Relaxed structures from a DFT study of Ru(cyclo[CH2CHCHCHCHCH])(PhEt) adsorbed on Ru(10-15)

They can include metastable forms and reference structures, such as a clean host or a free molecule. Learned potentials proposed many of the starting structures, and made any amorphous part.

A slab (C14H17Ru101), relaxed in rev-vdW-DF2 with the first 50 atoms held:
132
Lattice="14.2115 0 0 -6.4626 11.9131 0 0 0 25" pbc="T T F"
Ru 7.378 0.919 6
Ru 6.086 3.301 6
Ru 4.793 5.684 6
Ru 3.501 8.067 6
Ru 2.208 10.449 6
Ru 0.273 0.148 6.134
Ru -1.02 2.53 6.134
Ru -2.312 4.913 6.134
Ru -3.605 7.296 6.134
Ru -4.897 9.678 6.134
Ru 4.793 1.058 6.803
Ru 3.501 3.441 6.803
Ru 2.208 5.824 6.803
Ru 0.916 8.206 6.803
Ru -0.377 10.589 6.803
Ru 11.899 0.287 6.937
Ru 10.607 2.67 6.937
Ru 9.314 5.053 6.937
Ru 8.022 7.435 6.937
Ru 6.729 9.818 6.937
Ru 2.208 1.198 7.607
Ru 0.916 3.581 7.607
Ru -0.377 5.963 7.607
Ru -1.669 8.346 7.607
Ru -2.962 10.729 7.607
Ru 9.314 0.427 7.741
Ru 8.022 2.81 7.741
Ru 6.729 5.192 7.741
Ru 5.437 7.575 7.741
Ru 4.144 9.957 7.741
Ru -0.377 1.338 8.411
Ru -1.669 3.72 8.411
Ru -2.962 6.103 8.411
Ru -4.254 8.485 8.411
Ru -5.547 10.868 8.411
Ru 6.729 0.567 8.544
Ru 5.437 2.949 8.544
Ru 4.144 5.332 8.544
Ru 2.852 7.714 8.544
Ru 1.559 10.097 8.544
Ru 11.25 1.477 9.214
Ru 9.957 3.86 9.214
Ru 8.665 6.242 9.214
Ru 7.372 8.625 9.214
Ru 6.08 11.008 9.214
Ru 4.144 0.706 9.348
Ru 2.852 3.089 9.348
Ru 1.559 5.471 9.348
Ru 0.267 7.854 9.348
Ru -1.026 10.237 9.348
Ru 8.68 1.628 10.02
Ru 7.379 4.003 10.007
Ru 6.085 6.383 10.006
Ru 4.796 8.772 10.014
Ru 3.506 11.153 10.033
Ru 1.568 0.85 10.12
Ru 0.281 3.231 10.114
Ru -1.025 5.611 10.119
Ru -2.32 7.995 10.132
Ru -3.618 10.382 10.113
Ru 6.084 1.756 10.791
Ru 4.787 4.14 10.795
Ru 3.495 6.526 10.793
Ru 2.202 8.895 10.791
Ru 0.893 11.293 10.792
Ru 13.17 0.982 10.939
Ru 11.878 3.354 10.933
Ru 10.582 5.752 10.937
Ru 9.311 8.121 10.946
Ru 8.011 10.5 10.95
Ru 0.879 6.639 11.637
Ru -0.342 9.066 11.556
Ru -1.71 11.419 11.634
Ru 10.58 1.116 11.749
Ru 3.473 1.882 11.651
Ru 9.285 3.5 11.746
Ru 2.181 4.276 11.651
Ru 7.993 5.875 11.723
Ru 6.691 8.254 11.72
Ru 5.411 10.649 11.737
Ru 0.874 2.016 12.336
Ru -0.421 4.386 12.333
Ru -4.285 11.58 12.329
Ru -1.674 6.699 12.403
Ru -3.005 9.241 12.374
Ru 7.974 1.257 12.475
Ru 6.674 3.617 12.475
Ru 5.376 6.004 12.475
Ru 4.115 8.383 12.463
Ru 2.815 10.778 12.464
Ru 12.583 2.201 13.089
Ru 11.282 4.553 13.084
Ru 7.414 11.764 13.08
Ru 5.478 1.44 13.224
Ru 4.189 3.804 13.228
Ru 2.894 6.193 13.231
Ru 9.99 6.978 13.167
Ru 8.646 9.34 13.164
Ru 1.575 8.587 13.324
Ru 0.27 10.935 13.323
Ru -1.04 8.543 13.897
H 6.998 6.481 14.519
C 7.357 8.589 14.846
H 6.306 8.887 14.799
C 9.067 6.752 15.114
C 7.606 7.133 15.179
C -4.163 7.782 15.259
C -4.549 9.189 15.257
C 1.99 9.532 15.336
C 8.294 9.57 15.293
C 1.195 10.764 15.344
H 2.111 6.212 15.384
H 9.314 5.758 15.503
H 4.222 7.69 15.5
H 3.068 9.646 15.463
H -3.784 9.937 15.475
H 1.723 11.704 15.517
H -3.169 7.534 15.64
C 1.394 8.262 15.597
H 8.005 10.582 15.593
C -0.203 10.694 15.606
C -0.051 8.216 15.821
C -0.829 9.422 15.882
H -0.744 11.601 15.882
C 2.208 7.076 16.095
H 7.232 6.941 16.211
H -0.454 7.304 16.273
C 3.682 7.34 16.395
H -1.792 9.42 16.399
H 4.173 6.414 16.726
H 1.717 6.697 17.011
H 3.795 8.093 17.19

A slab (C14H17Ru101), relaxed in rev-vdW-DF2 with the first 50 atoms held:
132
Lattice="14.2115 0 0 -6.4626 11.9131 0 0 0 25" pbc="T T F"
Ru 7.378 0.919 6
Ru 6.086 3.301 6
Ru 4.793 5.684 6
Ru 3.501 8.067 6
Ru 2.208 10.449 6
Ru 0.273 0.148 6.134
Ru -1.02 2.53 6.134
Ru -2.312 4.913 6.134
Ru -3.605 7.296 6.134
Ru -4.897 9.678 6.134
Ru 4.793 1.058 6.803
Ru 3.501 3.441 6.803
Ru 2.208 5.824 6.803
Ru 0.916 8.206 6.803
Ru -0.377 10.589 6.803
Ru 11.899 0.287 6.937
Ru 10.607 2.67 6.937
Ru 9.314 5.053 6.937
Ru 8.022 7.435 6.937
Ru 6.729 9.818 6.937
Ru 2.208 1.198 7.607
Ru 0.916 3.581 7.607
Ru -0.377 5.963 7.607
Ru -1.669 8.346 7.607
Ru -2.962 10.729 7.607
Ru 9.314 0.427 7.741
Ru 8.022 2.81 7.741
Ru 6.729 5.192 7.741
Ru 5.437 7.575 7.741
Ru 4.144 9.957 7.741
Ru -0.377 1.338 8.411
Ru -1.669 3.72 8.411
Ru -2.962 6.103 8.411
Ru -4.254 8.485 8.411
Ru -5.547 10.868 8.411
Ru 6.729 0.567 8.544
Ru 5.437 2.949 8.544
Ru 4.144 5.332 8.544
Ru 2.852 7.714 8.544
Ru 1.559 10.097 8.544
Ru 11.25 1.477 9.214
Ru 9.957 3.86 9.214
Ru 8.665 6.242 9.214
Ru 7.372 8.625 9.214
Ru 6.08 11.008 9.214
Ru 4.144 0.706 9.348
Ru 2.852 3.089 9.348
Ru 1.559 5.471 9.348
Ru 0.267 7.854 9.348
Ru -1.026 10.237 9.348
Ru 8.662 1.614 10.003
Ru 7.382 4.01 10.017
Ru 6.092 6.386 10.017
Ru 4.795 8.77 10.017
Ru 3.508 11.152 10.016
Ru 1.568 0.846 10.118
Ru 0.279 3.226 10.114
Ru -1.019 5.62 10.113
Ru -2.312 8.003 10.118
Ru -3.602 10.382 10.117
Ru 6.07 1.755 10.791
Ru 4.785 4.142 10.797
Ru 3.481 6.516 10.794
Ru 2.201 8.903 10.798
Ru 0.901 11.282 10.792
Ru 11.885 3.362 10.939
Ru 9.287 8.128 10.94
Ru 8.002 10.503 10.943
Ru 13.176 0.993 10.959
Ru 10.591 5.741 10.952
Ru 3.469 1.879 11.646
Ru 2.191 4.27 11.616
Ru 0.897 6.664 11.595
Ru -0.408 9.034 11.642
Ru -1.705 11.412 11.65
Ru 10.593 1.111 11.726
Ru 9.288 3.499 11.73
Ru 8.002 5.885 11.741
Ru 6.7 8.262 11.744
Ru 5.418 10.644 11.729
Ru 0.91 2.024 12.329
Ru -0.422 4.408 12.347
Ru -1.702 6.814 12.333
Ru -3.004 9.164 12.334
Ru -4.299 11.548 12.333
Ru 7.914 1.204 12.455
Ru 6.643 3.631 12.47
Ru 5.374 6.011 12.478
Ru 4.093 8.376 12.479
Ru 2.784 10.744 12.47
Ru 10.003 6.991 13.09
Ru 8.711 9.338 13.092
Ru 7.437 11.732 13.102
Ru 5.465 1.429 13.234
Ru 12.649 2.228 13.183
Ru 4.196 3.801 13.233
Ru 11.336 4.645 13.167
Ru 1.608 8.598 13.239
Ru 0.295 10.953 13.234
Ru 2.912 6.186 13.297
H 1.126 5.464 13.594
H 8.858 3.094 13.878
H 10.087 0.979 14
C 10.675 1.897 14.224
C 9.944 3.162 14.153
H 0.287 7.464 14.709
C 1.263 5.535 14.758
H 5.25 11.506 14.899
H 1.964 3.469 15.006
C 10.303 4.257 15.013
Ru -0.836 4.373 15.044
H 0.024 0.245 15.146
C 11.784 1.726 15.132
H 9.539 5.008 15.238
C 1.382 4.289 15.441
C 0.662 6.735 15.47
C 12.071 0.326 15.646
C 13.529 0.038 15.996
C 12.132 2.85 16
C 11.397 4.084 15.952
H 1.402 7.26 16.107
C -0.517 6.199 16.238
H 7.207 10.909 16.311
H -1.352 6.863 16.475
H 11.453 0.163 16.553
C 0.702 4.104 16.673
H -0.306 0.697 16.796
H 11.362 4.714 16.844
H 12.62 2.585 16.943
C -0.276 5.064 17.059
H 0.841 3.188 17.25
H -0.932 4.83 17.902

A slab (C14H17Ru101), relaxed in rev-vdW-DF2 with the first 50 atoms held:
132
Lattice="14.2115 0 0 -6.4626 11.9131 0 0 0 25" pbc="T T F"
Ru 7.378 0.919 6
Ru 6.086 3.301 6
Ru 4.793 5.684 6
Ru 3.501 8.067 6
Ru 2.208 10.449 6
Ru 0.273 0.148 6.134
Ru -1.02 2.53 6.134
Ru -2.312 4.913 6.134
Ru -3.605 7.296 6.134
Ru -4.897 9.678 6.134
Ru 4.793 1.058 6.803
Ru 3.501 3.441 6.803
Ru 2.208 5.824 6.803
Ru 0.916 8.206 6.803
Ru -0.377 10.589 6.803
Ru 11.899 0.287 6.937
Ru 10.607 2.67 6.937
Ru 9.314 5.053 6.937
Ru 8.022 7.435 6.937
Ru 6.729 9.818 6.937
Ru 2.208 1.198 7.607
Ru 0.916 3.581 7.607
Ru -0.377 5.963 7.607
Ru -1.669 8.346 7.607
Ru -2.962 10.729 7.607
Ru 9.314 0.427 7.741
Ru 8.022 2.81 7.741
Ru 6.729 5.192 7.741
Ru 5.437 7.575 7.741
Ru 4.144 9.957 7.741
Ru -0.377 1.338 8.411
Ru -1.669 3.72 8.411
Ru -2.962 6.103 8.411
Ru -4.254 8.485 8.411
Ru -5.547 10.868 8.411
Ru 6.729 0.567 8.544
Ru 5.437 2.949 8.544
Ru 4.144 5.332 8.544
Ru 2.852 7.714 8.544
Ru 1.559 10.097 8.544
Ru 11.25 1.477 9.214
Ru 9.957 3.86 9.214
Ru 8.665 6.242 9.214
Ru 7.372 8.625 9.214
Ru 6.08 11.008 9.214
Ru 4.144 0.706 9.348
Ru 2.852 3.089 9.348
Ru 1.559 5.471 9.348
Ru 0.267 7.854 9.348
Ru -1.026 10.237 9.348
Ru 8.673 1.622 10.013
Ru 7.385 4.001 10.011
Ru 6.072 6.377 9.997
Ru 4.797 8.775 10.012
Ru 3.507 11.15 10.014
Ru 1.564 0.853 10.119
Ru 0.274 3.234 10.116
Ru -1.016 5.611 10.12
Ru -2.311 8 10.118
Ru -3.601 10.379 10.119
Ru 6.078 1.753 10.793
Ru 4.776 4.132 10.79
Ru 3.48 6.519 10.79
Ru 2.196 8.907 10.795
Ru 0.904 11.287 10.797
Ru 13.165 0.979 10.939
Ru 11.876 3.361 10.947
Ru 10.589 5.749 10.948
Ru 9.302 8.13 10.932
Ru 8.004 10.506 10.952
Ru 3.465 1.881 11.647
Ru 2.169 4.262 11.649
Ru 0.88 6.645 11.649
Ru -0.395 9.047 11.615
Ru -1.681 11.417 11.617
Ru 10.582 1.111 11.74
Ru 9.301 3.493 11.718
Ru 7.999 5.873 11.726
Ru 6.701 8.259 11.734
Ru 5.418 10.654 11.737
Ru 0.869 2.015 12.336
Ru -0.434 4.401 12.341
Ru -1.683 6.784 12.33
Ru -4.287 11.573 12.332
Ru -3.003 9.172 12.365
Ru 7.974 1.252 12.471
Ru 6.657 3.588 12.467
Ru 5.314 5.966 12.453
Ru 4.052 8.397 12.468
Ru 2.808 10.772 12.471
Ru 12.582 2.191 13.097
Ru 11.302 4.581 13.111
Ru 7.421 11.756 13.091
Ru 5.476 1.453 13.23
Ru 4.169 3.795 13.233
Ru 2.871 6.191 13.233
Ru 10.065 6.991 13.182
Ru 1.617 8.562 13.231
Ru 8.732 9.39 13.179
Ru 0.365 10.992 13.282
H 7.423 5.652 13.794
H 6.208 7.792 13.761
H -1.17 10.175 13.829
C 8.04 6.57 14.047
C 7.314 7.851 14.025
H 9.611 4.298 14.47
H -0.634 8.029 14.823
H -2.67 11.805 14.814
C 9.093 6.341 15.014
Ru -3.51 8.907 15.048
C 7.633 8.887 14.975
C -1.113 10.208 15
H 6.87 9.643 15.189
C -1.265 8.758 15.347
C -2.408 10.881 15.343
C 9.495 4.934 15.395
H -0.17 10.717 15.392
H 7.504 4.105 15.727
H 10.472 4.964 15.909
C 9.358 7.391 15.986
C 8.652 8.631 15.967
C 8.457 4.214 16.267
H 8.808 3.206 16.533
C -1.923 8.376 16.53
C -3.094 10.545 16.523
H 9.832 7.072 16.918
H -1.825 7.359 16.918
H 8.626 9.24 16.873
H -3.894 11.184 16.901
C -2.829 9.29 17.14
H 8.269 4.778 17.194
H -3.399 8.985 18.02

A slab (C14H17Ru101), relaxed in rev-vdW-DF2 with the first 50 atoms held:
132
Lattice="14.2115 0 0 -6.4626 11.9131 0 0 0 25" pbc="T T F"
Ru 7.378 0.919 6
Ru 6.086 3.301 6
Ru 4.793 5.684 6
Ru 3.501 8.067 6
Ru 2.208 10.449 6
Ru 0.273 0.148 6.134
Ru -1.02 2.53 6.134
Ru -2.312 4.913 6.134
Ru -3.605 7.296 6.134
Ru -4.897 9.678 6.134
Ru 4.793 1.058 6.803
Ru 3.501 3.441 6.803
Ru 2.208 5.824 6.803
Ru 0.916 8.206 6.803
Ru -0.377 10.589 6.803
Ru 11.899 0.287 6.937
Ru 10.607 2.67 6.937
Ru 9.314 5.053 6.937
Ru 8.022 7.435 6.937
Ru 6.729 9.818 6.937
Ru 2.208 1.198 7.607
Ru 0.916 3.581 7.607
Ru -0.377 5.963 7.607
Ru -1.669 8.346 7.607
Ru -2.962 10.729 7.607
Ru 9.314 0.427 7.741
Ru 8.022 2.81 7.741
Ru 6.729 5.192 7.741
Ru 5.437 7.575 7.741
Ru 4.144 9.957 7.741
Ru -0.377 1.338 8.411
Ru -1.669 3.72 8.411
Ru -2.962 6.103 8.411
Ru -4.254 8.485 8.411
Ru -5.547 10.868 8.411
Ru 6.729 0.567 8.544
Ru 5.437 2.949 8.544
Ru 4.144 5.332 8.544
Ru 2.852 7.714 8.544
Ru 1.559 10.097 8.544
Ru 11.25 1.477 9.214
Ru 9.957 3.86 9.214
Ru 8.665 6.242 9.214
Ru 7.372 8.625 9.214
Ru 6.08 11.008 9.214
Ru 4.144 0.706 9.348
Ru 2.852 3.089 9.348
Ru 1.559 5.471 9.348
Ru 0.267 7.854 9.348
Ru -1.026 10.237 9.348
Ru 8.666 1.614 10.016
Ru 7.365 3.999 10.006
Ru 6.08 6.39 10.011
Ru 4.797 8.768 10.009
Ru 3.502 11.151 10.006
Ru 1.566 0.847 10.11
Ru 0.285 3.23 10.119
Ru -1.022 5.618 10.122
Ru -2.312 7.989 10.124
Ru -3.607 10.393 10.114
Ru 6.095 1.771 10.777
Ru 4.794 4.139 10.806
Ru 3.487 6.525 10.801
Ru 2.204 8.902 10.794
Ru 0.907 11.281 10.794
Ru 13.167 0.973 10.936
Ru 11.884 3.366 10.93
Ru 10.6 5.753 10.916
Ru 9.3 8.127 10.929
Ru 7.998 10.512 10.932
Ru 3.471 1.9 11.628
Ru -0.408 9.018 11.649
Ru -1.695 11.405 11.616
Ru 10.579 1.109 11.734
Ru 9.304 3.449 11.729
Ru 2.191 4.263 11.653
Ru 7.966 5.926 11.728
Ru 0.885 6.649 11.652
Ru 6.705 8.265 11.739
Ru 5.402 10.645 11.757
Ru 0.864 2.012 12.334
Ru -0.359 4.364 12.319
Ru -3.001 9.237 12.311
Ru -4.303 11.555 12.325
Ru -1.715 6.791 12.395
Ru 7.968 1.199 12.527
Ru 5.364 6.026 12.483
Ru 4.095 8.385 12.478
Ru 2.814 10.753 12.462
Ru 6.716 3.648 12.624
Ru 12.604 2.186 13.075
Ru 11.276 4.527 13.127
Ru 9.944 6.998 13.136
Ru 8.692 9.377 13.072
Ru 7.405 11.731 13.088
Ru 2.885 6.195 13.235
Ru 1.603 8.572 13.226
Ru 5.359 1.367 13.266
Ru 4.147 3.829 13.262
Ru 0.3 10.887 13.256
Ru 8.771 4.782 13.838
C -1.853 6.762 14.646
H -2.308 9.503 14.55
C 8.037 1.199 14.723
C 6.947 3.484 14.825
H -0.9 7.274 14.838
H 9.13 3.009 14.879
C -1.873 5.328 14.94
H 8.901 0.583 15.006
C -3.071 7.517 14.976
C 6.744 0.574 15.054
C 5.648 2.81 15.07
H -0.909 4.833 15.092
C 8.142 2.621 15.242
H 6.933 4.48 15.32
C -2.9 8.976 15.338
C 5.614 1.404 15.384
C 11.16 4.668 15.388
C 9.957 6.834 15.395
H -3.885 9.475 15.369
H 4.825 3.432 15.476
H 0.274 11.454 15.47
C 9.906 5.391 15.606
H 11.261 3.672 15.829
H 9.155 7.436 15.833
H 4.743 0.976 15.888
H 8.218 2.626 16.354
H 9.271 5.041 16.432
H -1.159 8.746 16.649
C -2.176 9.166 16.679
H -2.094 10.236 16.923
H -2.727 8.671 17.493
